Relaxed structures from a DFT study of these cases:
- a single Mo adatom on TiN(111), with a full layer of NH in the places of the next N
- a 2-atom Mo cluster on TiN(111), with a full layer of NH in the places of the next N
- a 3-atom Mo cluster on TiN(111), with a full layer of NH in the places of the next N
- a 4-atom Mo cluster on TiN(111), with a full layer of NH in the places of the next N
- a 5-atom Mo cluster on TiN(111), with a full layer of NH in the places of the next N
- a 6-atom Mo cluster on TiN(111), with a full layer of NH in the places of the next N

They can include metastable forms and reference structures, such as a clean host or a free molecule. Learned potentials proposed many of the starting structures, and made any amorphous part.

A slab (H12Mo4N48O12Ti48), relaxed in r2SCAN+rVV10 with the first 48 atoms held:
124
Lattice="10.3475 0 0 -5.1737 8.9612 0 0 0 28.9" pbc="T T F"
O 1.725 0 2
O 6.898 0 2
O -0.862 1.494 2
O 4.311 1.494 2
O 1.725 2.987 2
O 6.898 2.987 2
O -0.862 4.481 2
O 4.311 4.481 2
O -3.449 5.974 2
O 1.725 5.974 2
O -0.862 7.468 2
O 4.311 7.468 2
Ti 3.449 0 2.95
Ti 8.623 0 2.95
Ti 0.862 1.494 2.95
Ti 6.036 1.494 2.95
Ti -1.725 2.987 2.95
Ti 3.449 2.987 2.95
Ti 0.862 4.481 2.95
Ti 6.036 4.481 2.95
Ti -1.725 5.974 2.95
Ti 3.449 5.974 2.95
Ti -4.312 7.468 2.95
Ti 0.862 7.468 2.95
N 0 0 4.17
N 5.174 0 4.17
N 2.587 1.494 4.17
N 7.761 1.494 4.17
N 0 2.987 4.17
N 5.174 2.987 4.17
N -2.587 4.481 4.17
N 2.587 4.481 4.17
N 0 5.974 4.17
N 5.174 5.974 4.17
N -2.587 7.468 4.17
N 2.587 7.468 4.17
Ti 1.725 0 5.389
Ti 6.898 0 5.389
Ti -0.862 1.494 5.389
Ti 4.311 1.494 5.389
Ti 1.725 2.987 5.389
Ti 6.898 2.987 5.389
Ti -0.862 4.481 5.389
Ti 4.311 4.481 5.389
Ti -3.449 5.974 5.389
Ti 1.725 5.974 5.389
Ti -0.862 7.468 5.389
Ti 4.311 7.468 5.389
N 0.861 1.498 6.609
N 6.036 1.489 6.606
N -1.723 2.987 6.61
N 3.446 2.991 6.609
N 0.86 4.485 6.62
N 6.04 4.479 6.608
N -1.723 5.975 6.619
N 3.448 5.973 6.61
N -4.307 7.465 6.606
N 0.861 7.467 6.619
N -1.722 8.957 6.604
N 3.449 8.957 6.609
Ti 0.001 0.001 7.825
Ti 5.16 0.007 7.838
Ti 2.591 1.485 7.812
Ti 7.761 1.489 7.826
Ti -0.006 2.988 7.842
Ti 5.173 2.986 7.826
Ti 2.589 4.486 7.84
Ti 7.763 4.469 7.835
Ti 5.177 5.971 7.826
Ti -2.585 7.482 7.838
Ti 2.596 7.46 7.835
Ti 0.001 5.973 7.88
N 1.723 0.017 9.038
N 4.298 1.504 9.038
N 9.472 1.487 9.046
N 6.905 2.97 9.042
N 4.324 4.489 9.046
N -3.428 5.969 9.046
N -0.866 7.475 9.048
N 4.324 7.454 9.042
N 1.719 8.941 9.046
N 1.706 3.02 9.059
N -0.866 4.471 9.054
N 1.735 5.973 9.055
Ti 8.644 0.004 10.24
Ti 0.877 1.47 10.227
Ti 6.047 1.505 10.239
Ti 3.463 2.964 10.226
Ti 6.024 4.465 10.241
Ti 6.022 7.465 10.238
Ti 3.429 0.037 10.253
Ti 8.617 2.95 10.285
Ti 0.835 4.529 10.343
Ti -1.739 5.964 10.256
Ti 3.485 5.962 10.286
Ti 0.879 7.476 10.256
N 5.176 2.985 11.349
N -5.172 8.958 11.349
N 2.572 1.52 11.355
N 7.752 1.462 11.354
N 5.206 5.967 11.354
N 5.171 0.04 11.464
N -0.023 2.96 11.468
N 7.773 4.447 11.485
N 2.621 4.487 11.468
N 2.611 7.441 11.486
N -2.619 7.49 11.464
H 0.384 2.411 12.228
H 2.89 3.859 12.228
H 5.478 0.549 12.298
H 7.123 4.494 12.278
H -3.215 7.479 12.297
H 2.894 8.028 12.276
H 2.622 1.433 12.367
H 7.765 1.503 12.369
H 5.172 2.968 12.366
H 5.163 5.976 12.369
Mo -0.774 7.315 12.392
H -5.157 8.952 12.366
Mo -0.769 4.617 12.536
Mo 1.56 5.962 12.537
N 0.872 4.464 13.844
Mo -0.118 6.179 14.324
H 1.311 3.702 14.357

A slab (H12Mo4N48O12Ti48, net moment 0.3 μB), relaxed in RPBE with the first 48 atoms held:
124
Lattice="10.3475 0 0 -5.1737 8.9612 0 0 0 28.9" pbc="T T F"
O 1.725 0 2
O 6.898 0 2
O -0.862 1.494 2
O 4.311 1.494 2
O 1.725 2.987 2
O 6.898 2.987 2
O -0.862 4.481 2
O 4.311 4.481 2
O -3.449 5.974 2
O 1.725 5.974 2
O -0.862 7.468 2
O 4.311 7.468 2
Ti 3.449 0 2.95
Ti 8.623 0 2.95
Ti 0.862 1.494 2.95
Ti 6.036 1.494 2.95
Ti -1.725 2.987 2.95
Ti 3.449 2.987 2.95
Ti 0.862 4.481 2.95
Ti 6.036 4.481 2.95
Ti -1.725 5.974 2.95
Ti 3.449 5.974 2.95
Ti -4.312 7.468 2.95
Ti 0.862 7.468 2.95
N 0 0 4.17
N 5.174 0 4.17
N 2.587 1.494 4.17
N 7.761 1.494 4.17
N 0 2.987 4.17
N 5.174 2.987 4.17
N -2.587 4.481 4.17
N 2.587 4.481 4.17
N 0 5.974 4.17
N 5.174 5.974 4.17
N -2.587 7.468 4.17
N 2.587 7.468 4.17
Ti 1.725 0 5.389
Ti 6.898 0 5.389
Ti -0.862 1.494 5.389
Ti 4.311 1.494 5.389
Ti 1.725 2.987 5.389
Ti 6.898 2.987 5.389
Ti -0.862 4.481 5.389
Ti 4.311 4.481 5.389
Ti -3.449 5.974 5.389
Ti 1.725 5.974 5.389
Ti -0.862 7.468 5.389
Ti 4.311 7.468 5.389
N 8.628 0.006 6.642
N 0.857 1.496 6.647
N 6.038 1.494 6.633
N -1.725 3 6.644
N 3.447 2.977 6.645
N 0.859 4.484 6.644
N 6.035 4.479 6.647
N 3.455 5.969 6.646
N 0.866 7.466 6.639
N -1.727 8.953 6.648
N -1.728 5.981 6.651
N -4.312 7.468 6.656
Ti 0.003 0.009 7.911
Ti 2.571 1.472 7.896
Ti 7.758 1.516 7.878
Ti -0.002 2.994 7.895
Ti 5.164 2.974 7.893
Ti -2.593 4.506 7.913
Ti 2.583 4.469 7.876
Ti 0.003 5.99 7.906
Ti 5.183 5.962 7.91
Ti -2.595 7.463 7.931
Ti 2.598 7.467 7.868
Ti 0.008 8.959 7.874
N 6.916 0 9.099
N -0.862 1.508 9.118
N 4.304 1.489 9.106
N 1.717 2.979 9.119
N 6.903 2.998 9.11
N -0.869 4.489 9.132
N 4.318 4.467 9.129
N 1.721 5.967 9.104
N -0.866 7.47 9.134
N 4.328 7.466 9.14
N -3.449 5.993 9.184
N -3.464 8.945 9.154
Ti 3.508 0.041 10.298
Ti 8.583 0.002 10.327
Ti 6.056 1.507 10.324
Ti 8.631 2.946 10.33
Ti 3.448 2.993 10.344
Ti 3.378 5.984 10.327
Ti 0.87 7.469 10.348
Ti 0.843 1.507 10.382
Ti 6.093 4.433 10.353
Ti 0.851 4.47 10.367
Ti -1.704 5.948 10.406
Ti 5.988 7.468 10.382
N 5.244 0.027 11.47
N 7.751 1.497 11.475
N -0.023 3.002 11.496
N 5.157 2.983 11.481
N 2.579 4.465 11.467
N 0.059 5.955 11.47
N 2.574 7.474 11.465
N 2.578 1.446 11.644
N 5.051 5.909 11.569
N 10.271 0.054 11.676
N 7.703 4.553 11.721
N -2.101 7.444 11.921
H 4.839 4.968 11.974
H -1.14 7.882 12.034
H -1.933 3.97 12.207
H 9.506 0.266 12.334
H 2.929 1.994 12.442
H 5.361 0.212 12.469
H 7.669 1.52 12.494
H 5.236 2.879 12.496
H 0.054 2.976 12.514
H 2.538 4.509 12.487
H 0.067 5.939 12.496
H 2.487 7.478 12.483
Mo -3.475 8.749 12.655
Mo 5.539 6.703 13.362
Mo 7.058 5.172 13.836
Mo -2.18 7.051 14.006

A slab (H12Mo4N48O12Ti48, net moment 0.1 μB), relaxed in PBEsol with the first 48 atoms held:
124
Lattice="10.3475 0 0 -5.1737 8.9612 0 0 0 28.9" pbc="T T F"
O 1.725 0 2
O 6.898 0 2
O -0.862 1.494 2
O 4.311 1.494 2
O 1.725 2.987 2
O 6.898 2.987 2
O -0.862 4.481 2
O 4.311 4.481 2
O -3.449 5.974 2
O 1.725 5.974 2
O -0.862 7.468 2
O 4.311 7.468 2
Ti 3.449 0 2.95
Ti 8.623 0 2.95
Ti 0.862 1.494 2.95
Ti 6.036 1.494 2.95
Ti -1.725 2.987 2.95
Ti 3.449 2.987 2.95
Ti 0.862 4.481 2.95
Ti 6.036 4.481 2.95
Ti -1.725 5.974 2.95
Ti 3.449 5.974 2.95
Ti -4.312 7.468 2.95
Ti 0.862 7.468 2.95
N 0 0 4.17
N 5.174 0 4.17
N 2.587 1.494 4.17
N 7.761 1.494 4.17
N 0 2.987 4.17
N 5.174 2.987 4.17
N -2.587 4.481 4.17
N 2.587 4.481 4.17
N 0 5.974 4.17
N 5.174 5.974 4.17
N -2.587 7.468 4.17
N 2.587 7.468 4.17
Ti 1.725 0 5.389
Ti 6.898 0 5.389
Ti -0.862 1.494 5.389
Ti 4.311 1.494 5.389
Ti 1.725 2.987 5.389
Ti 6.898 2.987 5.389
Ti -0.862 4.481 5.389
Ti 4.311 4.481 5.389
Ti -3.449 5.974 5.389
Ti 1.725 5.974 5.389
Ti -0.862 7.468 5.389
Ti 4.311 7.468 5.389
N 8.628 0.005 6.598
N 0.856 1.496 6.603
N 6.038 1.495 6.589
N -1.724 2.996 6.598
N 3.447 2.98 6.6
N 0.859 4.483 6.599
N 6.034 4.479 6.602
N -1.728 5.98 6.604
N 3.454 5.969 6.602
N -4.312 7.469 6.609
N 0.866 7.467 6.594
N -1.727 8.955 6.601
Ti 0.004 0.007 7.838
Ti 2.57 1.48 7.818
Ti 7.756 1.512 7.807
Ti -0.001 2.993 7.825
Ti 5.164 2.974 7.823
Ti -2.593 4.497 7.827
Ti 2.583 4.471 7.805
Ti 0.002 5.986 7.825
Ti 5.182 5.965 7.826
Ti -2.596 7.467 7.848
Ti 2.596 7.466 7.799
Ti 0.01 8.96 7.8
N 6.915 0.001 9.001
N -0.865 1.505 9.015
N 4.31 1.498 8.997
N 1.715 2.984 9.018
N 6.903 2.991 9.005
N -0.866 4.481 9.021
N 4.317 4.467 9.022
N 1.716 5.965 9.001
N -0.861 7.472 9.017
N 4.326 7.465 9.035
N -3.464 8.947 9.044
N -3.451 5.99 9.063
Ti 3.509 0.054 10.141
Ti 0.837 1.511 10.245
Ti 6.054 1.504 10.2
Ti 8.625 2.945 10.196
Ti 3.439 2.987 10.215
Ti 6.088 4.43 10.205
Ti 0.851 4.474 10.24
Ti -1.7 5.947 10.225
Ti 3.38 5.985 10.189
Ti 0.871 7.465 10.213
Ti 5.993 7.461 10.248
Ti 3.409 8.959 10.201
N 5.223 0.013 11.318
N 7.75 1.492 11.322
N -0.033 3.004 11.341
N 5.157 2.991 11.33
N 2.577 4.469 11.312
N 0.036 5.967 11.314
N 2.575 7.472 11.309
N 5.046 5.891 11.384
N 10.272 0.047 11.5
N 2.578 1.454 11.469
N -2.626 4.549 11.528
N -2.144 7.467 11.639
H 4.832 4.934 11.786
H -1.142 7.892 11.758
H -1.847 4.023 11.999
H 9.485 0.229 12.156
H 5.323 0.207 12.322
H 7.676 1.541 12.344
H 2.97 2.001 12.257
H 2.549 4.525 12.335
H 0.009 5.952 12.348
H 2.479 7.46 12.33
H 5.256 2.904 12.351
H 0.061 2.956 12.36
Mo -3.466 8.766 12.433
Mo 5.586 6.695 13.119
Mo 7.11 5.206 13.529
Mo -2.151 7.099 13.681

A slab (H12Mo4N48O12Ti48), relaxed in RPBE with the first 48 atoms held:
124
Lattice="10.3475 0 0 -5.1737 8.9612 0 0 0 28.9" pbc="T T F"
O 1.725 0 2
O 6.898 0 2
O -0.862 1.494 2
O 4.311 1.494 2
O 1.725 2.987 2
O 6.898 2.987 2
O -0.862 4.481 2
O 4.311 4.481 2
O -3.449 5.974 2
O 1.725 5.974 2
O -0.862 7.468 2
O 4.311 7.468 2
Ti 3.449 0 2.95
Ti 8.623 0 2.95
Ti 0.862 1.494 2.95
Ti 6.036 1.494 2.95
Ti -1.725 2.987 2.95
Ti 3.449 2.987 2.95
Ti 0.862 4.481 2.95
Ti 6.036 4.481 2.95
Ti -1.725 5.974 2.95
Ti 3.449 5.974 2.95
Ti -4.312 7.468 2.95
Ti 0.862 7.468 2.95
N 0 0 4.17
N 5.174 0 4.17
N 2.587 1.494 4.17
N 7.761 1.494 4.17
N 0 2.987 4.17
N 5.174 2.987 4.17
N -2.587 4.481 4.17
N 2.587 4.481 4.17
N 0 5.974 4.17
N 5.174 5.974 4.17
N -2.587 7.468 4.17
N 2.587 7.468 4.17
Ti 1.725 0 5.389
Ti 6.898 0 5.389
Ti -0.862 1.494 5.389
Ti 4.311 1.494 5.389
Ti 1.725 2.987 5.389
Ti 6.898 2.987 5.389
Ti -0.862 4.481 5.389
Ti 4.311 4.481 5.389
Ti -3.449 5.974 5.389
Ti 1.725 5.974 5.389
Ti -0.862 7.468 5.389
Ti 4.311 7.468 5.389
N 3.453 0.007 6.647
N 0.862 1.494 6.643
N 6.029 1.494 6.647
N 3.442 3 6.647
N 8.616 2.975 6.647
N 0.855 4.48 6.647
N 6.036 4.481 6.643
N -1.721 5.968 6.647
N 3.453 5.981 6.647
N -4.297 7.468 6.647
N 3.453 8.955 6.647
N 0.862 7.468 6.653
Ti 5.17 0.006 7.905
Ti 2.585 1.503 7.886
Ti 7.738 1.455 7.916
Ti -0.007 2.981 7.886
Ti 5.167 2.993 7.885
Ti 2.564 4.519 7.916
Ti 7.759 4.471 7.886
Ti -0.003 5.969 7.905
Ti 5.183 5.978 7.886
Ti -2.542 7.468 7.916
Ti 2.593 7.468 7.905
Ti -5.165 8.958 7.886
N 1.738 0.004 9.112
N 4.299 1.515 9.124
N 9.481 1.48 9.112
N 1.715 2.997 9.112
N 6.889 2.977 9.112
N -0.875 4.459 9.124
N 4.308 4.494 9.112
N -3.436 5.971 9.112
N 4.336 7.468 9.124
N 1.713 5.995 9.152
N -0.839 7.468 9.152
N 1.713 8.941 9.152
Ti 0.862 1.494 10.343
Ti 3.438 3.007 10.347
Ti 8.611 2.968 10.346
Ti 6.036 4.481 10.343
Ti -4.289 7.468 10.346
Ti 0.862 7.468 10.287
Ti 3.416 0.041 10.351
Ti 8.675 0.009 10.351
Ti 6.017 1.543 10.351
Ti 0.844 4.431 10.351
Ti -1.758 5.933 10.351
Ti 3.502 5.966 10.351
N 0.04 0.01 11.473
N 2.558 1.524 11.473
N -0.012 2.947 11.473
N 5.162 3.027 11.473
N 7.732 4.451 11.473
N 5.214 5.965 11.472
N 7.761 1.495 11.672
N 2.587 4.48 11.672
N -2.588 7.468 11.672
N 4.998 0.305 11.857
N -0.176 5.67 11.857
N 2.939 7.468 11.858
H 8.119 2.113 12.413
H 2.944 3.862 12.413
H -3.303 7.467 12.413
H 0.064 0.103 12.49
H 4.588 1.015 12.504
H 2.466 1.498 12.49
H 0.056 2.881 12.49
H 5.23 3.094 12.49
H 7.64 4.476 12.49
H -0.587 4.96 12.503
H 5.238 5.872 12.49
H 3.759 7.469 12.503
Mo -0.718 7.468 12.649
Mo 1.652 8.836 12.65
Mo 1.652 6.101 12.65
Mo 0.864 7.467 14.516

A slab (H12Mo4N48O12Ti48), relaxed in PBEsol with the first 48 atoms held:
124
Lattice="10.3475 0 0 -5.1737 8.9612 0 0 0 28.9" pbc="T T F"
O 1.725 0 2
O 6.898 0 2
O -0.862 1.494 2
O 4.311 1.494 2
O 1.725 2.987 2
O 6.898 2.987 2
O -0.862 4.481 2
O 4.311 4.481 2
O -3.449 5.974 2
O 1.725 5.974 2
O -0.862 7.468 2
O 4.311 7.468 2
Ti 3.449 0 2.95
Ti 8.623 0 2.95
Ti 0.862 1.494 2.95
Ti 6.036 1.494 2.95
Ti -1.725 2.987 2.95
Ti 3.449 2.987 2.95
Ti 0.862 4.481 2.95
Ti 6.036 4.481 2.95
Ti -1.725 5.974 2.95
Ti 3.449 5.974 2.95
Ti -4.312 7.468 2.95
Ti 0.862 7.468 2.95
N 0 0 4.17
N 5.174 0 4.17
N 2.587 1.494 4.17
N 7.761 1.494 4.17
N 0 2.987 4.17
N 5.174 2.987 4.17
N -2.587 4.481 4.17
N 2.587 4.481 4.17
N 0 5.974 4.17
N 5.174 5.974 4.17
N -2.587 7.468 4.17
N 2.587 7.468 4.17
Ti 1.725 0 5.389
Ti 6.898 0 5.389
Ti -0.862 1.494 5.389
Ti 4.311 1.494 5.389
Ti 1.725 2.987 5.389
Ti 6.898 2.987 5.389
Ti -0.862 4.481 5.389
Ti 4.311 4.481 5.389
Ti -3.449 5.974 5.389
Ti 1.725 5.974 5.389
Ti -0.862 7.468 5.389
Ti 4.311 7.468 5.389
N 3.451 0.007 6.602
N 0.862 1.494 6.599
N 6.029 1.495 6.602
N 3.443 2.999 6.603
N 8.616 2.976 6.603
N 0.856 4.479 6.602
N 6.036 4.481 6.599
N -1.722 5.968 6.602
N 3.454 5.979 6.602
N -4.298 7.468 6.603
N 0.862 7.468 6.606
N 3.454 8.956 6.602
Ti 5.17 0.008 7.825
Ti 2.583 1.505 7.814
Ti 7.742 1.46 7.839
Ti -0.008 2.979 7.814
Ti 5.166 2.996 7.814
Ti 2.568 4.514 7.839
Ti 7.757 4.47 7.814
Ti -0.004 5.967 7.825
Ti 5.185 5.976 7.814
Ti -2.548 7.468 7.839
Ti 2.595 7.468 7.825
Ti -5.162 8.959 7.814
N 1.732 0.004 9.01
N 4.298 1.517 9.016
N 9.485 1.486 9.01
N 1.718 2.991 9.01
N 6.891 2.983 9.01
N -0.876 4.457 9.016
N 4.311 4.489 9.01
N -3.442 5.97 9.01
N 1.714 5.992 9.043
N -0.842 7.468 9.043
N 4.339 7.468 9.016
N 1.714 8.944 9.043
Ti 0.862 7.468 10.145
Ti 3.407 0.042 10.203
Ti 8.68 0.015 10.203
Ti 0.862 1.494 10.217
Ti 6.021 1.551 10.203
Ti 3.439 3.006 10.221
Ti 8.612 2.969 10.22
Ti 0.847 4.423 10.203
Ti 6.036 4.481 10.217
Ti -1.766 5.932 10.202
Ti 3.507 5.959 10.203
Ti -4.29 7.468 10.22
N 0.031 0.005 11.322
N 2.567 1.518 11.322
N -0.011 2.958 11.322
N 5.163 3.017 11.322
N 7.741 4.457 11.322
N 5.205 5.969 11.322
N 7.759 1.49 11.496
N 2.585 4.484 11.496
N -2.583 7.468 11.496
N 5.011 0.282 11.636
N -0.162 5.693 11.636
N 2.913 7.468 11.637
H 8.123 2.125 12.23
H 2.951 3.849 12.229
H -3.314 7.468 12.23
H 0.033 0.107 12.343
H 4.591 1.01 12.273
H 2.478 1.468 12.343
H 0.076 2.906 12.343
H 5.25 3.069 12.343
H 7.652 4.506 12.343
H -0.582 4.966 12.273
H 5.207 5.868 12.343
H 3.753 7.468 12.273
Mo 1.648 6.108 12.422
Mo -0.708 7.468 12.422
Mo 1.648 8.828 12.422
Mo 0.862 7.468 14.254

A slab (H12Mo5N48O12Ti48, net moment 0.2 μB), relaxed in r2SCAN+rVV10 with the first 48 atoms held:
125
Lattice="10.3475 0 0 -5.1737 8.9612 0 0 0 28.9" pbc="T T F"
O 1.725 0 2
O 6.898 0 2
O -0.862 1.494 2
O 4.311 1.494 2
O 1.725 2.987 2
O 6.898 2.987 2
O -0.862 4.481 2
O 4.311 4.481 2
O -3.449 5.974 2
O 1.725 5.974 2
O -0.862 7.468 2
O 4.311 7.468 2
Ti 3.449 0 2.95
Ti 8.623 0 2.95
Ti 0.862 1.494 2.95
Ti 6.036 1.494 2.95
Ti -1.725 2.987 2.95
Ti 3.449 2.987 2.95
Ti 0.862 4.481 2.95
Ti 6.036 4.481 2.95
Ti -1.725 5.974 2.95
Ti 3.449 5.974 2.95
Ti -4.312 7.468 2.95
Ti 0.862 7.468 2.95
N 0 0 4.17
N 5.174 0 4.17
N 2.587 1.494 4.17
N 7.761 1.494 4.17
N 0 2.987 4.17
N 5.174 2.987 4.17
N -2.587 4.481 4.17
N 2.587 4.481 4.17
N 0 5.974 4.17
N 5.174 5.974 4.17
N -2.587 7.468 4.17
N 2.587 7.468 4.17
Ti 1.725 0 5.389
Ti 6.898 0 5.389
Ti -0.862 1.494 5.389
Ti 4.311 1.494 5.389
Ti 1.725 2.987 5.389
Ti 6.898 2.987 5.389
Ti -0.862 4.481 5.389
Ti 4.311 4.481 5.389
Ti -3.449 5.974 5.389
Ti 1.725 5.974 5.389
Ti -0.862 7.468 5.389
Ti 4.311 7.468 5.389
N 8.624 0.002 6.613
N 0.863 1.499 6.609
N 6.027 1.491 6.607
N -1.729 2.997 6.606
N 3.445 2.985 6.605
N 0.859 4.481 6.612
N 6.034 4.484 6.614
N -1.721 5.979 6.619
N 3.452 5.969 6.617
N -4.301 7.468 6.617
N 0.859 7.464 6.612
N -1.721 8.958 6.618
Ti 0.017 0.002 7.82
Ti 2.586 1.49 7.826
Ti 7.74 1.518 7.829
Ti -0.018 2.984 7.841
Ti 5.15 2.987 7.827
Ti -2.588 4.503 7.841
Ti 2.575 4.462 7.843
Ti 2.584 7.466 7.834
Ti 0.004 5.971 7.855
Ti 5.189 5.992 7.857
Ti -2.576 7.468 7.871
Ti 0.013 8.95 7.858
N -0.849 1.516 9.02
N 1.725 2.979 9.048
N 6.904 2.987 9.027
N 4.316 4.475 9.033
N 1.701 8.951 9.046
N 4.311 1.476 9.053
N -0.855 4.495 9.06
N -3.459 6.007 9.105
N 1.707 5.986 9.059
N -0.852 7.459 9.073
N 4.331 7.47 9.054
N -3.46 8.939 9.086
Ti 8.612 0.091 10.099
Ti 3.437 0.012 10.234
Ti 0.914 1.529 10.239
Ti 6.072 4.411 10.188
Ti 3.411 5.923 10.186
Ti 6.062 1.505 10.286
Ti -1.703 3.014 10.254
Ti 3.466 2.968 10.27
Ti 0.885 4.466 10.282
Ti -1.738 5.975 10.275
Ti 0.817 7.462 10.285
Ti 6.018 7.482 10.368
N 7.778 1.51 11.345
N 2.604 1.492 11.374
N -0.001 2.97 11.379
N 5.179 2.981 11.377
N 2.601 4.467 11.397
N 7.74 4.492 11.427
N 2.668 7.502 11.395
N 5.265 0.025 11.509
N -2.52 7.479 11.546
N 10.215 0.031 11.565
N 5.005 5.783 11.556
N 0.049 5.909 11.595
H 3.497 8.095 11.747
H 4.889 4.775 11.839
H -0.296 0.962 11.98
H -0.728 5.384 12.039
H 4.646 0.33 12.264
H -1.98 7.953 12.281
H 2.527 1.505 12.39
H 7.918 1.605 12.352
H 5.221 2.897 12.392
H 0.046 3.064 12.392
H 7.73 4.15 12.39
H 2.53 4.2 12.391
Mo 6.472 6.479 12.75
Mo 3.45 6.4 12.992
Mo 1.582 8.226 13.051
Mo 0.843 6.337 13.526
Mo 5.093 8.062 13.479

A slab (H12Mo5N48O12Ti48, net moment 1.8 μB), relaxed in r2SCAN+rVV10 with the first 48 atoms held:
125
Lattice="10.3475 0 0 -5.1737 8.9612 0 0 0 28.9" pbc="T T F"
O 1.725 0 2
O 6.898 0 2
O -0.862 1.494 2
O 4.311 1.494 2
O 1.725 2.987 2
O 6.898 2.987 2
O -0.862 4.481 2
O 4.311 4.481 2
O -3.449 5.974 2
O 1.725 5.974 2
O -0.862 7.468 2
O 4.311 7.468 2
Ti 3.449 0 2.95
Ti 8.623 0 2.95
Ti 0.862 1.494 2.95
Ti 6.036 1.494 2.95
Ti -1.725 2.987 2.95
Ti 3.449 2.987 2.95
Ti 0.862 4.481 2.95
Ti 6.036 4.481 2.95
Ti -1.725 5.974 2.95
Ti 3.449 5.974 2.95
Ti -4.312 7.468 2.95
Ti 0.862 7.468 2.95
N 0 0 4.17
N 5.174 0 4.17
N 2.587 1.494 4.17
N 7.761 1.494 4.17
N 0 2.987 4.17
N 5.174 2.987 4.17
N -2.587 4.481 4.17
N 2.587 4.481 4.17
N 0 5.974 4.17
N 5.174 5.974 4.17
N -2.587 7.468 4.17
N 2.587 7.468 4.17
Ti 1.725 0 5.389
Ti 6.898 0 5.389
Ti -0.862 1.494 5.389
Ti 4.311 1.494 5.389
Ti 1.725 2.987 5.389
Ti 6.898 2.987 5.389
Ti -0.862 4.481 5.389
Ti 4.311 4.481 5.389
Ti -3.449 5.974 5.389
Ti 1.725 5.974 5.389
Ti -0.862 7.468 5.389
Ti 4.311 7.468 5.389
N 8.623 0.008 6.614
N 0.856 1.494 6.615
N 6.043 1.496 6.602
N -1.727 2.996 6.617
N 3.448 2.984 6.607
N 0.862 4.479 6.617
N 6.038 4.484 6.617
N -1.727 5.977 6.617
N 3.45 5.968 6.609
N -4.313 7.469 6.616
N 0.867 7.463 6.61
N -1.725 8.954 6.613
Ti 5.188 0.004 7.807
Ti 10.346 -0.001 7.847
Ti 2.576 1.489 7.824
Ti 7.761 1.511 7.841
Ti -0.008 2.987 7.843
Ti 5.171 2.968 7.824
Ti 2.596 4.472 7.838
Ti -0.003 5.974 7.849
Ti 2.609 7.46 7.832
Ti -2.586 4.496 7.863
Ti 5.176 5.982 7.851
Ti -2.602 7.467 7.853
N 4.32 1.495 9.023
N 1.72 2.99 9.047
N -0.865 4.497 9.046
N 4.309 4.481 9.036
N 1.721 5.966 9.037
N 1.727 8.956 9.034
N -0.859 1.508 9.062
N 6.918 2.991 9.055
N -3.436 5.988 9.09
N -0.866 7.445 9.054
N 4.312 7.459 9.052
N -3.476 8.953 9.075
Ti 3.523 0.038 10.185
Ti 6.014 4.457 10.178
Ti 0.873 7.499 10.246
Ti 3.428 8.946 10.207
Ti 0.889 1.493 10.266
Ti 6.047 1.505 10.263
Ti -1.69 2.969 10.297
Ti 3.45 2.978 10.257
Ti 0.888 4.484 10.282
Ti -1.711 5.994 10.347
Ti 3.384 6.003 10.27
Ti 5.977 7.417 10.273
N 5.189 0.022 11.34
N 2.618 1.475 11.344
N 7.767 1.482 11.379
N 5.147 2.982 11.354
N 2.595 4.466 11.361
N -2.578 7.516 11.436
N 2.57 7.492 11.352
N 5.048 5.932 11.499
N 0.082 6.05 11.537
N 0.061 0.025 11.585
N 0.05 2.965 11.562
H -2.85 8.487 11.732
N 7.492 4.374 11.781
H 4.907 4.935 11.781
H 9.577 0.489 12.008
H 7.142 3.418 12
H 0.472 2.405 12.313
Mo -0.938 4.553 12.319
H 0.562 6.586 12.271
H 5.17 0.074 12.356
H 7.669 1.344 12.383
H 2.691 1.512 12.36
H 5.119 2.914 12.373
H 2.601 4.417 12.377
H 2.673 7.575 12.364
Mo 5.206 6.28 13.537
Mo -2.646 7.25 13.483
Mo -4.661 8.43 13.601
Mo 7.209 5.055 13.804
